Relaxed structures: Pnma BaCu2Se2(001) on F-43m AlSb(110)

2 cells of BaCu2Se2(001) on 3 of AlSb(110), with [010] along [1-10]; the film is strained by +4.4% and −2.8% in the plane and −0.2% along its normal. The learned potential PET-MAD placed the film on the substrate, for up to three pairs of terminations. DFT then relaxed up to 6 Å on each side of the interface, with the rest of the substrate held and the rest of the film rigid, and the same atoms of each slab alone.

The interface (33 Al, 20 Ba, 40 Cu, 33 Sb and 40 Se atoms), relaxed in r2SCAN+rVV10:
166
Lattice="4.3594 0 0 0 18.4956 0 0 0 64" pbc="T T F"
Sb 2.175 1.735 7.346
Sb 2.175 7.9 7.346
Sb 2.175 14.065 7.346
Al 4.353 0.486 8.156
Al 4.353 6.652 8.156
Al 4.353 12.817 8.156
Al 2.182 3.056 9.674
Al 2.182 9.221 9.674
Al 2.182 15.386 9.674
Sb 0.002 4.606 9.813
Sb 0.002 10.772 9.813
Sb 0.002 16.937 9.813
Sb 2.181 1.571 11.927
Sb 2.181 7.736 11.927
Sb 2.181 13.901 11.927
Al 4.359 0.02 11.972
Al 4.359 6.186 11.972
Al 4.359 12.351 11.972
Al 2.18 3.083 14.129
Sb 0 4.624 14.129
Al 2.18 9.248 14.129
Sb 0 10.789 14.129
Al 2.18 15.413 14.129
Sb 0 16.954 14.129
Al 0 0 16.309
Sb 2.18 1.541 16.309
Al 0 6.165 16.309
Sb 2.18 7.707 16.309
Al 0 12.33 16.309
Sb 2.18 13.872 16.309
Al 2.18 3.083 18.489
Sb 0 4.624 18.489
Al 2.18 9.248 18.489
Sb 0 10.789 18.489
Al 2.18 15.413 18.489
Sb 0 16.954 18.489
Al 0 0 20.669
Sb 2.18 1.541 20.669
Al 0 6.165 20.669
Sb 2.18 7.707 20.669
Al 0 12.33 20.669
Sb 2.18 13.872 20.669
Al 2.18 3.083 22.848
Sb 0 4.624 22.848
Al 2.18 9.248 22.848
Sb 0 10.789 22.848
Al 2.18 15.413 22.848
Sb 0 16.954 22.848
Sb 2.188 7.623 24.915
Al 0.014 6.123 25.02
Al 4.339 12.389 24.964
Sb 2.164 13.886 24.957
Sb 2.199 1.536 25.115
Al 0.022 18.435 25.161
Al 2.067 9.35 26.868
Sb 4.265 10.835 27.065
Al 2.22 15.193 27.245
Al 2.223 3.189 27.258
Sb 0.044 4.753 27.293
Sb 0.043 16.742 27.464
Sb 2.224 13.253 29.131
Al 4.253 6.723 29.159
Sb 2.192 8.406 29.281
Sb 2.262 1.549 29.391
Al 0.087 0.067 29.58
Al 0.025 11.668 29.679
Cu 0.137 16.16 30.183
Cu 2.152 10.637 30.682
Se 2.325 15.176 30.912
Se 3.288 5.339 31.005
Cu 1.417 6.818 31.15
Cu 2.774 3.102 31.303
Cu 1.431 1.217 31.941
Cu 4.342 10.847 31.956
Se 0.096 17.784 32.068
Se 0.277 8.445 32.472
Cu 2.284 17.424 33.072
Cu 2.461 7.896 33.236
Ba 0.246 14.188 33.437
Se 2.474 11.661 33.489
Se 2.59 2.452 33.637
Ba 0.463 5.028 33.713
Se 2.427 16.323 35.24
Ba 0.293 0.52 35.281
Ba 0.307 9.741 35.323
Se 2.513 6.964 35.451
Cu 2.483 3.158 35.919
Cu 2.483 12.405 35.919
Se 0.302 4.035 36.678
Cu 0.301 6.492 36.677
Se 0.302 13.282 36.678
Cu 0.301 15.74 36.677
Se 2.48 1.2 37.605
Cu 2.48 7.988 37.606
Se 2.48 10.448 37.605
Cu 2.48 17.235 37.606
Cu 0.302 2.071 38.367
Cu 0.302 11.319 38.367
Se 0.303 7.421 38.938
Se 0.303 16.669 38.938
Ba 2.481 4.796 39.007
Ba 2.481 14.044 39.007
Ba 2.479 0.176 40.643
Ba 2.479 9.424 40.643
Se 0.301 2.797 40.711
Se 0.301 12.045 40.711
Cu 0.299 6.699 41.281
Cu 0.299 15.947 41.281
Cu 2.478 3.362 42.044
Se 2.479 5.822 42.046
Cu 2.478 12.61 42.044
Se 2.479 15.07 42.046
Cu 0.299 1.869 42.974
Se 0.302 8.657 42.971
Cu 0.299 11.117 42.974
Se 0.302 17.905 42.971
Cu 2.48 7.785 43.732
Cu 2.48 17.033 43.732
Se 2.478 2.436 44.304
Se 2.478 11.684 44.304
Ba 0.3 5.061 44.373
Ba 0.3 14.308 44.373
Ba 0.302 0.432 46.01
Ba 0.302 9.68 46.01
Se 2.481 7.06 46.081
Se 2.481 16.308 46.081
Cu 2.483 3.158 46.651
Cu 2.483 12.405 46.651
Se 0.302 4.035 47.411
Cu 0.301 6.492 47.41
Se 0.302 13.282 47.411
Cu 0.301 15.74 47.41
Se 2.48 1.2 48.338
Cu 2.48 7.988 48.339
Se 2.48 10.448 48.338
Cu 2.48 17.235 48.339
Cu 0.302 2.071 49.099
Cu 0.302 11.319 49.099
Ba 2.481 4.796 49.74
Se 0.303 7.421 49.67
Ba 2.481 14.044 49.74
Se 0.303 16.669 49.67
Ba 2.479 0.176 51.376
Se 0.301 2.797 51.443
Ba 2.479 9.424 51.376
Se 0.301 12.045 51.443
Cu 0.299 6.619 51.969
Cu 0.299 15.866 51.969
Cu 2.481 3.278 52.812
Se 2.478 5.768 52.789
Cu 2.481 12.526 52.812
Se 2.478 15.015 52.789
Se 0.302 8.677 53.599
Se 0.302 17.925 53.599
Cu 0.299 1.917 53.733
Cu 0.299 11.165 53.733
Cu 2.481 7.707 54.402
Cu 2.481 16.955 54.402
Se 2.478 2.476 55.139
Se 2.478 11.724 55.139
Ba 0.297 5.143 55.17
Ba 0.297 14.391 55.17
Ba 0.303 0.176 56.525
Ba 0.303 9.424 56.525
Se 2.48 7.119 56.722
Se 2.48 16.367 56.722

The strained slab of Pnma BaCu2Se2(001) alone (20 Ba, 40 Cu and 40 Se atoms), relaxed in r2SCAN+rVV10:
100
Lattice="4.3594 0 0 0 18.4956 0 0 0 40.32" pbc="T T F"
Se 4.304 1.573 6.656
Cu 2.661 0.284 7.652
Se 2.81 5.565 7.784
Cu 0.721 6.734 7.915
Cu 3.072 3.122 7.97
Cu 0.449 17.749 7.971
Se 0.067 8.99 8.327
Se 2.482 16.535 8.262
Cu 0.982 1.785 8.647
Cu 2.248 9.813 8.978
Cu 0.23 11.256 9.252
Cu 2.83 7.396 9.412
Ba 0.283 14.728 10.041
Se 2.447 12.047 10.068
Se 2.578 2.209 10.293
Ba 0.528 4.76 10.254
Se 2.544 7.007 11.847
Ba 0.325 0.29 11.85
Ba 0.29 9.591 11.906
Se 2.475 16.254 12.011
Cu 2.467 3.101 12.506
Cu 2.467 12.349 12.506
Se 0.285 3.978 13.265
Cu 0.285 6.436 13.264
Se 0.285 13.226 13.265
Cu 0.285 15.684 13.264
Se 2.464 1.144 14.192
Cu 2.464 7.931 14.193
Se 2.464 10.391 14.192
Cu 2.464 17.179 14.193
Cu 0.285 2.015 14.953
Cu 0.285 11.263 14.953
Se 0.287 7.365 15.524
Se 0.287 16.613 15.524
Ba 2.465 4.74 15.594
Ba 2.465 13.987 15.594
Ba 2.463 0.12 17.23
Ba 2.463 9.367 17.23
Se 0.284 2.741 17.297
Se 0.284 11.989 17.297
Cu 0.282 6.643 17.868
Cu 0.282 15.89 17.868
Cu 2.462 3.306 18.631
Se 2.463 5.766 18.633
Cu 2.462 12.554 18.631
Se 2.463 15.014 18.633
Cu 0.283 1.812 19.561
Se 0.285 8.6 19.558
Cu 0.283 11.06 19.561
Se 0.285 17.848 19.558
Cu 2.464 7.729 20.319
Cu 2.464 16.977 20.319
Se 2.462 2.38 20.891
Se 2.462 11.627 20.891
Ba 0.283 5.004 20.96
Ba 0.283 14.252 20.96
Ba 0.286 0.376 22.597
Ba 0.286 9.623 22.597
Se 2.465 7.003 22.668
Se 2.465 16.251 22.668
Cu 2.467 3.101 23.238
Cu 2.467 12.349 23.238
Se 0.285 3.978 23.997
Cu 0.285 6.436 23.996
Se 0.285 13.226 23.997
Cu 0.285 15.684 23.996
Se 2.464 1.144 24.925
Cu 2.464 7.931 24.925
Se 2.464 10.391 24.925
Cu 2.464 17.179 24.925
Cu 0.285 2.015 25.686
Cu 0.285 11.263 25.686
Ba 2.465 4.74 26.326
Se 0.287 7.365 26.257
Ba 2.465 13.987 26.326
Se 0.287 16.613 26.257
Ba 2.463 0.12 27.962
Se 0.284 2.741 28.03
Ba 2.463 9.367 27.962
Se 0.284 11.989 28.03
Cu 0.283 6.562 28.556
Cu 0.283 15.81 28.556
Cu 2.465 3.221 29.398
Se 2.462 5.711 29.376
Cu 2.465 12.469 29.398
Se 2.462 14.959 29.376
Se 0.286 8.62 30.186
Se 0.286 17.868 30.186
Cu 0.282 1.861 30.319
Cu 0.282 11.108 30.319
Cu 2.465 7.65 30.989
Cu 2.465 16.898 30.989
Se 2.461 2.42 31.726
Se 2.461 11.667 31.726
Ba 0.28 5.086 31.757
Ba 0.28 14.334 31.757
Ba 0.286 0.12 33.112
Ba 0.286 9.367 33.112
Se 2.463 7.063 33.309
Se 2.463 16.31 33.309

The interface (33 Al, 20 Ba, 40 Cu, 33 Sb and 40 Se atoms), relaxed in r2SCAN+rVV10:
166
Lattice="4.3594 0 0 0 18.4956 0 0 0 64" pbc="T T F"
Sb 2.175 1.735 7.059
Sb 2.175 7.9 7.059
Sb 2.175 14.065 7.059
Al 4.353 0.486 7.869
Al 4.353 6.652 7.869
Al 4.353 12.817 7.869
Al 2.182 3.056 9.387
Al 2.182 9.221 9.387
Al 2.182 15.386 9.387
Sb 0.002 4.606 9.525
Sb 0.002 10.772 9.525
Sb 0.002 16.937 9.525
Sb 2.181 1.571 11.64
Sb 2.181 7.736 11.64
Sb 2.181 13.901 11.64
Al 4.359 0.02 11.685
Al 4.359 6.186 11.685
Al 4.359 12.351 11.685
Al 2.18 3.083 13.842
Sb 0 4.624 13.842
Al 2.18 9.248 13.842
Sb 0 10.789 13.842
Al 2.18 15.413 13.842
Sb 0 16.954 13.842
Al 0 0 16.022
Sb 2.18 1.541 16.022
Al 0 6.165 16.022
Sb 2.18 7.707 16.022
Al 0 12.33 16.022
Sb 2.18 13.872 16.022
Al 2.18 3.083 18.202
Sb 0 4.624 18.202
Al 2.18 9.248 18.202
Sb 0 10.789 18.202
Al 2.18 15.413 18.202
Sb 0 16.954 18.202
Al 0 0 20.381
Sb 2.18 1.541 20.381
Al 0 6.165 20.381
Sb 2.18 7.707 20.381
Al 0 12.33 20.381
Sb 2.18 13.872 20.381
Al 2.18 3.083 22.561
Sb 0 4.624 22.561
Al 2.18 9.248 22.561
Sb 0 10.789 22.561
Al 2.18 15.413 22.561
Sb 0 16.954 22.561
Al 0.006 6.299 24.608
Sb 2.185 1.462 24.674
Sb 2.189 7.799 24.793
Al 4.354 12.313 24.758
Sb 2.167 13.875 24.772
Al 0 18.408 24.801
Sb 4.352 4.612 26.621
Al 2.16 3.113 26.73
Sb 0.05 10.796 26.993
Al 2.121 15.338 27.03
Al 2.232 9.244 27.077
Sb 4.285 16.948 27.056
Al 0.15 6.283 28.574
Al 4.212 0.435 28.922
Sb 1.985 1.972 29.035
Al 0.088 12.308 29.21
Sb 2.337 7.576 29.373
Sb 2.257 14.002 29.384
Se 0.211 10.259 30.715
Cu 2.293 11.621 30.69
Cu 0.847 3.103 31.104
Se 0.21 18.117 31.16
Cu 2.447 9.136 31.483
Cu 2.397 18.086 32.009
Se 2.978 3.638 32.277
Ba 0.512 6.29 32.447
Ba 0.44 15.15 32.417
Se 2.661 12.886 32.706
Se 2.625 8.332 33.878
Ba 0.473 10.941 34.023
Ba 0.504 1.513 34.077
Se 2.61 17.337 34.256
Cu 2.788 4.249 34.622
Cu 2.645 13.567 34.951
Se 0.614 5.205 35.438
Cu 0.862 7.636 35.532
Cu 0.467 16.903 35.481
Se 0.477 14.457 35.595
Se 2.714 2.314 36.436
Cu 2.715 9.101 36.436
Se 2.714 11.562 36.436
Cu 2.715 18.349 36.436
Cu 0.536 3.185 37.197
Cu 0.536 12.433 37.197
Ba 2.715 5.91 37.837
Se 0.537 8.535 37.768
Ba 2.715 15.158 37.837
Se 0.537 17.783 37.768
Ba 2.713 1.29 39.474
Se 0.535 3.911 39.541
Ba 2.713 10.538 39.474
Se 0.535 13.159 39.541
Cu 0.533 7.813 40.112
Cu 0.533 17.061 40.112
Cu 2.713 4.476 40.874
Se 2.714 6.936 40.877
Cu 2.713 13.724 40.874
Se 2.714 16.184 40.877
Se 0.536 0.523 41.801
Cu 0.534 2.983 41.804
Se 0.536 9.771 41.801
Cu 0.534 12.23 41.804
Cu 2.714 8.899 42.562
Cu 2.714 18.147 42.562
Se 2.712 3.55 43.134
Se 2.712 12.798 43.134
Ba 0.534 6.174 43.203
Ba 0.534 15.422 43.203
Ba 0.536 1.546 44.841
Ba 0.536 10.794 44.841
Se 2.715 8.174 44.911
Se 2.715 17.421 44.911
Cu 2.717 4.271 45.482
Cu 2.717 13.519 45.482
Se 0.536 5.148 46.241
Cu 0.536 7.606 46.24
Se 0.536 14.396 46.241
Cu 0.536 16.854 46.24
Se 2.714 2.314 47.169
Cu 2.715 9.101 47.169
Se 2.714 11.562 47.169
Cu 2.715 18.349 47.169
Cu 0.536 3.185 47.93
Cu 0.536 12.433 47.93
Se 0.537 8.535 48.501
Se 0.537 17.783 48.501
Ba 2.715 5.91 48.57
Ba 2.715 15.158 48.57
Ba 2.713 1.29 50.206
Ba 2.713 10.538 50.206
Se 0.535 3.911 50.274
Se 0.535 13.159 50.274
Cu 0.533 7.813 50.845
Cu 0.533 17.061 50.845
Cu 2.713 4.476 51.607
Se 2.714 6.936 51.609
Cu 2.713 13.724 51.607
Se 2.714 16.184 51.609
Cu 0.537 2.959 52.529
Cu 0.537 12.207 52.529
Se 0.536 0.5 52.564
Se 0.536 9.748 52.564
Cu 2.716 8.875 53.423
Cu 2.716 18.123 53.423
Se 2.715 3.521 53.833
Ba 0.535 6.123 53.807
Se 2.715 12.768 53.833
Ba 0.535 15.371 53.807
Ba 0.531 1.673 55.576
Ba 0.531 10.921 55.576
Se 2.715 8.358 55.802
Se 2.715 17.605 55.802
Cu 2.721 4.612 56.06
Cu 2.721 13.86 56.06
Cu 0.539 7.359 56.513
Cu 0.539 16.607 56.513
Se 0.541 4.972 56.963
Se 0.541 14.219 56.963

The strained slab of Pnma BaCu2Se2(001) alone (20 Ba, 40 Cu and 40 Se atoms), relaxed in r2SCAN+rVV10:
100
Lattice="4.3594 0 0 0 18.4956 0 0 0 40.32" pbc="T T F"
Se 0.763 9.259 7.148
Se 0.561 0.296 7.275
Cu 1.876 11.236 7.564
Cu 0.649 2.663 7.734
Cu 2.738 18.456 8.149
Cu 2.951 9.083 8.161
Se 2.798 3.671 8.442
Se 2.814 13.076 8.525
Ba 0.629 6.197 8.688
Ba 0.58 15.542 8.674
Ba 0.502 10.875 10.298
Ba 0.544 1.484 10.437
Se 2.789 8.138 10.423
Se 2.735 17.393 10.425
Cu 2.751 4.24 10.816
Cu 2.688 13.496 10.899
Se 0.572 5.122 11.679
Cu 0.562 7.615 11.716
Se 0.522 14.396 11.7
Cu 0.545 16.852 11.737
Se 2.72 2.314 12.648
Cu 2.72 9.101 12.649
Se 2.72 11.561 12.648
Cu 2.72 18.349 12.649
Cu 0.541 3.185 13.41
Cu 0.541 12.433 13.41
Se 0.543 8.535 13.981
Se 0.543 17.782 13.981
Ba 2.721 5.909 14.05
Ba 2.721 15.157 14.05
Ba 2.719 1.289 15.686
Ba 2.719 10.537 15.686
Se 0.54 3.911 15.754
Se 0.54 13.158 15.754
Cu 0.539 7.812 16.325
Cu 0.539 17.06 16.325
Cu 2.718 4.476 17.087
Se 2.719 6.936 17.089
Cu 2.718 13.724 17.087
Se 2.719 16.184 17.089
Se 0.541 0.522 18.014
Cu 0.539 2.982 18.017
Se 0.541 9.77 18.014
Cu 0.539 12.23 18.017
Cu 2.72 8.899 18.775
Cu 2.72 18.146 18.775
Se 2.718 3.549 19.347
Se 2.718 12.797 19.347
Ba 0.54 6.174 19.416
Ba 0.54 15.422 19.416
Ba 0.542 1.545 21.053
Se 2.721 8.173 21.124
Ba 0.542 10.793 21.053
Se 2.721 17.421 21.124
Cu 2.723 4.271 21.695
Cu 2.723 13.519 21.695
Se 0.541 5.148 22.454
Cu 0.541 7.606 22.453
Se 0.541 14.396 22.454
Cu 0.541 16.853 22.453
Se 2.72 2.314 23.381
Cu 2.72 9.101 23.382
Se 2.72 11.561 23.381
Cu 2.72 18.349 23.382
Cu 0.541 3.185 24.142
Cu 0.541 12.433 24.142
Se 0.543 8.535 24.713
Se 0.543 17.782 24.713
Ba 2.721 5.909 24.783
Ba 2.721 15.157 24.783
Ba 2.719 1.289 26.419
Ba 2.719 10.537 26.419
Se 0.54 3.911 26.487
Se 0.54 13.158 26.487
Cu 0.539 7.812 27.057
Cu 0.539 17.06 27.057
Cu 2.718 4.476 27.82
Se 2.719 6.936 27.822
Cu 2.718 13.724 27.82
Se 2.719 16.184 27.822
Cu 0.542 2.958 28.741
Cu 0.542 12.206 28.741
Se 0.542 0.499 28.777
Se 0.542 9.747 28.777
Cu 2.721 8.875 29.636
Cu 2.721 18.122 29.636
Se 2.72 3.52 30.045
Ba 0.54 6.123 30.019
Se 2.72 12.768 30.045
Ba 0.54 15.37 30.019
Ba 0.537 1.673 31.788
Ba 0.537 10.921 31.788
Se 2.721 8.357 32.014
Se 2.721 17.605 32.014
Cu 2.726 4.612 32.273
Cu 2.726 13.86 32.273
Cu 0.544 7.359 32.726
Cu 0.544 16.607 32.726
Se 0.547 4.971 33.176
Se 0.547 14.219 33.176

The interface (33 Al, 20 Ba, 40 Cu, 33 Sb and 40 Se atoms), relaxed in r2SCAN+rVV10:
166
Lattice="4.3594 0 0 0 18.4956 0 0 0 64" pbc="T T F"
Sb 2.175 1.735 6.59
Sb 2.175 7.9 6.59
Sb 2.175 14.065 6.59
Al 4.353 0.486 7.4
Al 4.353 6.652 7.4
Al 4.353 12.817 7.4
Al 2.182 3.056 8.918
Al 2.182 9.221 8.918
Al 2.182 15.386 8.918
Sb 0.002 4.606 9.056
Sb 0.002 10.772 9.056
Sb 0.002 16.937 9.056
Al 4.359 0.02 11.216
Sb 2.181 1.571 11.17
Al 4.359 6.186 11.216
Sb 2.181 7.736 11.17
Al 4.359 12.351 11.216
Sb 2.181 13.901 11.17
Al 2.18 3.083 13.373
Sb 0 4.624 13.373
Al 2.18 9.248 13.373
Sb 0 10.789 13.373
Al 2.18 15.413 13.373
Sb 0 16.954 13.373
Al 0 0 15.553
Sb 2.18 1.541 15.553
Al 0 6.165 15.553
Sb 2.18 7.707 15.553
Al 0 12.33 15.553
Sb 2.18 13.872 15.553
Al 2.18 3.083 17.732
Sb 0 4.624 17.732
Al 2.18 9.248 17.732
Sb 0 10.789 17.732
Al 2.18 15.413 17.732
Sb 0 16.954 17.732
Al 0 0 19.912
Sb 2.18 1.541 19.912
Al 0 6.165 19.912
Sb 2.18 7.707 19.912
Al 0 12.33 19.912
Sb 2.18 13.872 19.912
Al 2.18 3.083 22.092
Sb 0 4.624 22.092
Al 2.18 9.248 22.092
Sb 0 10.789 22.092
Al 2.18 15.413 22.092
Sb 0 16.954 22.092
Al 4.356 0.118 24.185
Al 4.356 12.288 24.241
Sb 2.176 13.811 24.183
Sb 2.176 1.663 24.341
Sb 2.177 7.673 24.299
Al 4.357 6.112 24.374
Sb 4.353 16.875 26.211
Al 2.173 15.373 26.296
Sb 4.354 10.683 26.361
Al 2.174 9.154 26.541
Al 2.175 3.197 26.593
Sb 4.355 4.771 26.767
Al 4.348 12.842 27.802
Al 4.35 0.219 28.017
Sb 2.169 14.12 28.593
Sb 2.17 1.464 28.71
Al 4.353 6.593 28.955
Sb 2.173 8.13 28.968
Se 4.353 5.712 31.294
Ba 2.174 3.339 31.604
Se 4.349 15.095 31.573
Ba 2.169 12.721 31.703
Ba 2.17 7.9 32.865
Ba 2.168 17.061 32.999
Se 4.354 1.265 33.081
Se 4.349 10.497 33.077
Cu 4.35 5.25 33.798
Cu 4.35 14.499 33.862
Cu 2.143 1.803 34.49
Se 2.169 4.322 34.523
Cu 2.169 11.017 34.529
Se 2.17 13.515 34.662
Se 4.349 7.213 35.337
Cu 4.351 9.694 35.347
Cu 4.33 0.461 35.357
Se 4.348 16.48 35.444
Cu 2.169 6.37 36.181
Cu 2.168 15.604 36.199
Se 2.171 0.936 36.76
Ba 4.347 3.559 36.827
Se 2.17 10.107 36.778
Ba 4.349 12.781 36.855
Se 2.17 5.577 38.525
Ba 4.349 8.199 38.458
Se 2.17 14.825 38.525
Ba 4.349 17.446 38.458
Cu 2.168 1.676 39.096
Cu 2.168 10.923 39.096
Se 4.349 2.552 39.861
Cu 4.348 5.012 39.858
Se 4.349 11.8 39.861
Cu 4.348 14.26 39.858
Cu 2.169 6.506 40.788
Se 2.171 8.966 40.785
Cu 2.169 15.754 40.788
Se 2.171 18.213 40.785
Cu 4.35 0.589 41.546
Cu 4.35 9.837 41.546
Se 4.348 5.939 42.118
Se 4.348 15.186 42.118
Ba 2.17 3.314 42.187
Ba 2.17 12.562 42.187
Ba 2.172 7.942 43.825
Ba 2.172 17.19 43.825
Se 4.351 1.315 43.895
Se 4.351 10.563 43.895
Cu 4.353 5.217 44.466
Cu 4.353 14.465 44.466
Cu 2.171 1.882 45.224
Se 2.171 4.34 45.225
Cu 2.171 11.13 45.224
Se 2.171 13.588 45.225
Cu 4.35 0.387 46.153
Se 4.35 7.175 46.153
Cu 4.35 9.635 46.153
Se 4.35 16.422 46.153
Cu 2.171 6.303 46.914
Cu 2.171 15.551 46.914
Se 2.173 0.953 47.485
Se 2.173 10.201 47.485
Ba 4.351 3.579 47.554
Ba 4.351 12.826 47.554
Ba 4.349 8.199 49.19
Ba 4.349 17.446 49.19
Se 2.17 5.577 49.258
Se 2.17 14.825 49.258
Cu 2.168 1.676 49.829
Cu 2.168 10.923 49.829
Se 4.349 2.552 50.593
Cu 4.348 5.012 50.591
Se 4.349 11.8 50.593
Cu 4.348 14.26 50.591
Cu 2.169 6.506 51.521
Se 2.171 8.966 51.518
Cu 2.169 15.754 51.521
Se 2.171 18.213 51.518
Cu 4.35 0.589 52.279
Cu 4.35 9.837 52.279
Ba 2.168 3.397 52.82
Ba 2.168 12.645 52.82
Se 4.343 5.951 52.853
Se 4.343 15.198 52.853
Ba 2.158 7.805 54.535
Ba 2.158 17.053 54.535
Se 0.01 1.417 54.596
Se 0.01 10.665 54.596
Cu 4.335 4.892 55.104
Cu 4.335 14.14 55.104
Cu 2.203 1.974 55.605
Cu 2.203 11.222 55.605
Se 2.156 4.375 55.991
Se 2.156 13.622 55.991
Cu 4.329 0.121 56.432
Cu 4.329 9.369 56.432
Cu 2.172 6.417 57.294
Cu 2.172 15.665 57.294
Se 4.35 7.383 57.447
Se 4.35 16.631 57.447

The strained slab of Pnma BaCu2Se2(001) alone (20 Ba, 40 Cu and 40 Se atoms), relaxed in r2SCAN+rVV10:
100
Lattice="4.3594 0 0 0 18.4956 0 0 0 40.32" pbc="T T F"
Se 4.349 5.859 7.157
Se 4.348 15.107 7.157
Ba 2.17 3.56 7.364
Ba 2.168 12.807 7.364
Se 4.352 1.279 8.727
Ba 2.169 7.833 8.713
Se 4.349 10.527 8.727
Ba 2.168 17.081 8.713
Cu 4.349 5.279 9.483
Cu 4.349 14.526 9.483
Cu 2.153 1.803 10.175
Cu 2.164 11.05 10.175
Se 2.169 4.304 10.3
Se 2.169 13.552 10.3
Cu 4.339 0.473 11.025
Cu 4.347 9.721 11.025
Se 4.348 7.228 11.111
Se 4.347 16.476 11.111
Cu 2.168 6.383 11.907
Cu 2.168 15.632 11.908
Se 2.169 0.92 12.445
Se 2.168 10.168 12.445
Ba 4.347 3.564 12.535
Ba 4.348 12.812 12.535
Se 2.169 5.595 14.22
Ba 4.348 8.216 14.153
Se 2.169 14.843 14.22
Ba 4.348 17.464 14.153
Cu 2.167 1.693 14.791
Cu 2.167 10.941 14.791
Se 4.348 2.57 15.556
Cu 4.347 5.03 15.554
Se 4.348 11.818 15.556
Cu 4.347 14.278 15.554
Cu 2.168 6.523 16.483
Se 2.17 8.983 16.48
Cu 2.168 15.771 16.483
Se 2.17 18.231 16.48
Cu 4.348 0.607 17.241
Cu 4.348 9.855 17.241
Se 4.346 5.956 17.814
Se 4.346 15.204 17.814
Ba 2.168 3.332 17.883
Ba 2.168 12.579 17.883
Ba 2.171 7.96 19.52
Ba 2.171 17.208 19.52
Se 4.349 1.332 19.59
Se 4.349 10.58 19.59
Cu 4.352 5.235 20.161
Cu 4.352 14.482 20.161
Cu 2.17 1.9 20.919
Se 2.17 4.358 20.92
Cu 2.17 11.148 20.919
Se 2.17 13.606 20.92
Cu 4.349 0.405 21.848
Se 4.348 7.192 21.848
Cu 4.349 9.652 21.848
Se 4.348 16.44 21.848
Cu 2.17 6.321 22.609
Cu 2.17 15.569 22.609
Se 2.172 0.971 23.18
Ba 4.35 3.596 23.249
Se 2.172 10.219 23.18
Ba 4.35 12.844 23.249
Ba 4.348 8.216 24.885
Ba 4.348 17.464 24.885
Se 2.169 5.595 24.953
Se 2.169 14.843 24.953
Cu 2.167 1.693 25.524
Cu 2.167 10.941 25.524
Se 4.348 2.57 26.288
Cu 4.347 5.03 26.286
Se 4.348 11.818 26.288
Cu 4.347 14.278 26.286
Cu 2.168 6.523 27.216
Se 2.17 8.983 27.213
Cu 2.168 15.771 27.216
Se 2.17 18.231 27.213
Cu 4.348 0.607 27.974
Cu 4.348 9.855 27.974
Ba 2.167 3.415 28.515
Se 4.342 5.968 28.548
Ba 2.167 12.662 28.515
Se 4.342 15.216 28.548
Ba 2.157 7.823 30.23
Ba 2.157 17.071 30.23
Se 0.009 1.434 30.291
Se 0.009 10.682 30.291
Cu 4.333 4.91 30.799
Cu 4.333 14.157 30.799
Cu 2.202 1.992 31.3
Cu 2.202 11.239 31.3
Se 2.155 4.392 31.686
Se 2.155 13.64 31.686
Cu 4.328 0.139 32.127
Cu 4.328 9.386 32.127
Cu 2.171 6.434 32.989
Cu 2.171 15.682 32.989
Se 4.348 7.4 33.142
Se 4.348 16.648 33.142
